Relaxed structures: Im-3m K(100) on P63mc ZnO(10-10)

3 cells of K(100) on 5 of ZnO(10-10), with [001] along [0001]; the film is strained by +1.6% and −1.9% in the plane and +0.5% along its normal. The learned potential PET-MAD placed the film on the substrate, for up to three pairs of terminations. DFT then relaxed up to 6 Å on each side of the interface, with the rest of the substrate held and the rest of the film rigid, and the same atoms of each slab alone.

The interface (K15O80Zn80), relaxed in r2SCAN+rVV10:
175
Lattice="0 5.2019 0 -16.1602 0 0 0 0 46.08" pbc="T T F"
O -14.547 3.217 6.808
O -11.315 3.217 6.808
O -8.083 3.217 6.808
O -4.851 3.217 6.808
O -1.619 3.217 6.808
Zn -14.551 5.027 7.132
Zn -11.319 5.027 7.132
Zn -8.087 5.027 7.132
Zn -4.855 5.027 7.132
Zn -1.623 5.027 7.132
Zn -12.931 2.608 7.61
Zn -9.699 2.608 7.61
Zn -6.467 2.608 7.61
Zn -3.235 2.608 7.61
Zn -0.003 2.608 7.61
O -12.935 0.644 7.737
O -9.703 0.644 7.737
O -6.471 0.644 7.737
O -3.239 0.644 7.737
O -0.007 0.644 7.737
O -12.929 3.235 9.567
O -9.697 3.235 9.567
O -6.465 3.235 9.567
O -3.233 3.235 9.567
O -0.001 3.235 9.567
Zn -12.93 5.194 9.639
Zn -9.698 5.194 9.639
Zn -6.465 5.194 9.639
Zn -3.233 5.194 9.639
Zn -0.002 5.194 9.639
O -14.545 0.644 10.516
O -11.313 0.644 10.516
O -8.081 0.644 10.516
O -4.849 0.644 10.516
O -1.617 0.644 10.516
Zn -14.545 2.624 10.484
Zn -11.313 2.624 10.484
Zn -8.081 2.624 10.484
Zn -4.849 2.624 10.484
Zn -1.617 2.624 10.484
Zn -14.544 0.002 12.37
Zn -11.312 0.002 12.37
Zn -8.08 0.002 12.37
Zn -4.848 0.002 12.37
Zn -1.616 0.002 12.37
O -14.544 3.228 12.37
O -11.312 3.228 12.37
O -8.08 3.228 12.37
O -4.848 3.228 12.37
O -1.616 3.228 12.37
O -12.928 0.627 13.303
O -9.696 0.627 13.303
O -6.464 0.627 13.303
O -3.232 0.627 13.303
O 0 0.627 13.303
Zn -12.928 2.603 13.303
Zn -9.696 2.603 13.303
Zn -6.464 2.603 13.303
Zn -3.232 2.603 13.303
Zn 0 2.603 13.303
Zn -12.928 0.002 15.169
Zn -9.696 0.002 15.169
Zn -6.464 0.002 15.169
Zn -3.232 0.002 15.169
Zn 0 0.002 15.169
O -12.928 3.228 15.169
O -9.696 3.228 15.169
O -6.464 3.228 15.169
O -3.232 3.228 15.169
O 0 3.228 15.169
O -14.544 0.627 16.102
O -11.312 0.627 16.102
O -8.08 0.627 16.102
O -4.848 0.627 16.102
O -1.616 0.627 16.102
Zn -14.544 2.603 16.102
Zn -11.312 2.603 16.102
Zn -8.08 2.603 16.102
Zn -4.848 2.603 16.102
Zn -1.616 2.603 16.102
Zn -14.544 0.002 17.968
Zn -11.312 0.002 17.968
Zn -8.08 0.002 17.968
Zn -4.848 0.002 17.968
Zn -1.616 0.002 17.968
O -14.544 3.228 17.968
O -11.312 3.228 17.968
O -8.08 3.228 17.968
O -4.848 3.228 17.968
O -1.616 3.228 17.968
O -12.928 0.627 18.901
O -9.696 0.627 18.901
O -6.464 0.627 18.901
O -3.232 0.627 18.901
O 0 0.627 18.901
Zn -12.928 2.603 18.901
Zn -9.696 2.603 18.901
Zn -6.464 2.603 18.901
Zn -3.232 2.603 18.901
Zn 0 2.603 18.901
Zn -12.928 0.002 20.767
Zn -9.696 0.002 20.767
Zn -6.464 0.002 20.767
Zn -3.232 0.002 20.767
Zn 0 0.002 20.767
O -12.928 3.228 20.767
O -9.696 3.228 20.767
O -6.464 3.228 20.767
O -3.232 3.228 20.767
O 0 3.228 20.767
O -14.544 0.627 21.7
O -11.312 0.627 21.7
O -8.08 0.627 21.7
O -4.848 0.627 21.7
O -1.616 0.627 21.7
Zn -14.544 2.603 21.7
Zn -11.312 2.603 21.7
Zn -8.08 2.603 21.7
Zn -4.848 2.603 21.7
Zn -1.616 2.603 21.7
Zn -8.079 5.199 23.536
O -14.53 3.221 23.577
O -11.292 3.216 23.586
O -8.079 3.23 23.562
O -4.866 3.216 23.586
O -1.63 3.221 23.577
Zn -14.518 5.199 23.552
Zn -11.323 5.197 23.561
Zn -4.835 5.197 23.561
Zn -1.643 5.199 23.552
Zn -12.911 2.555 24.441
Zn -3.247 2.556 24.443
Zn 0.001 2.58 24.423
O -12.928 0.587 24.549
O -9.692 0.614 24.476
O -6.466 0.615 24.478
O -0.001 0.612 24.462
Zn -9.661 2.584 24.488
Zn -6.497 2.585 24.488
O -3.231 0.587 24.554
Zn -9.628 5.146 26.307
Zn -6.53 5.148 26.308
Zn -0.002 5.144 26.286
O -12.918 3.144 26.38
O -3.241 3.144 26.384
O -9.63 3.164 26.411
O -6.531 3.165 26.413
O 0.001 3.167 26.371
Zn -12.932 5.122 26.452
Zn -3.227 5.122 26.458
Zn -14.537 2.347 27.024
Zn -1.619 2.348 27.024
Zn -11.265 2.361 26.972
Zn -4.896 2.361 26.971
O -14.583 0.491 27.338
O -11.274 0.508 27.274
O -4.885 0.508 27.282
O -1.577 0.493 27.349
O -8.08 0.492 27.378
Zn -8.081 2.436 27.476
K -16.143 4.949 29.281
K -9.942 5.016 29.279
K -6.232 4.998 29.274
K -3.015 2.004 30.731
K -13.148 2.066 30.851
K -8.073 2.298 31.841
K -16.147 4.75 34.044
K -10.761 4.75 34.044
K -5.374 4.75 34.044
K -13.453 2.143 36.707
K -8.066 2.143 36.707
K -2.679 2.143 36.707
K -16.146 4.748 39.37
K -10.759 4.748 39.37
K -5.373 4.748 39.37

The strained slab of Im-3m K(100) alone (K15), relaxed in r2SCAN+rVV10:
15
Lattice="0 5.2019 0 -16.1602 0 0 0 0 24" pbc="T T F"
K -16.152 4.715 6.654
K -10.73 4.715 6.661
K -5.36 4.71 6.653
K -13.458 2.108 9.378
K -8.058 2.11 9.391
K -2.687 2.111 9.389
K -16.156 4.717 12.02
K -10.769 4.717 12.02
K -5.382 4.717 12.02
K -13.461 2.111 14.683
K -8.075 2.111 14.683
K -2.688 2.111 14.683
K -16.155 4.716 17.347
K -10.768 4.716 17.347
K -5.381 4.716 17.347
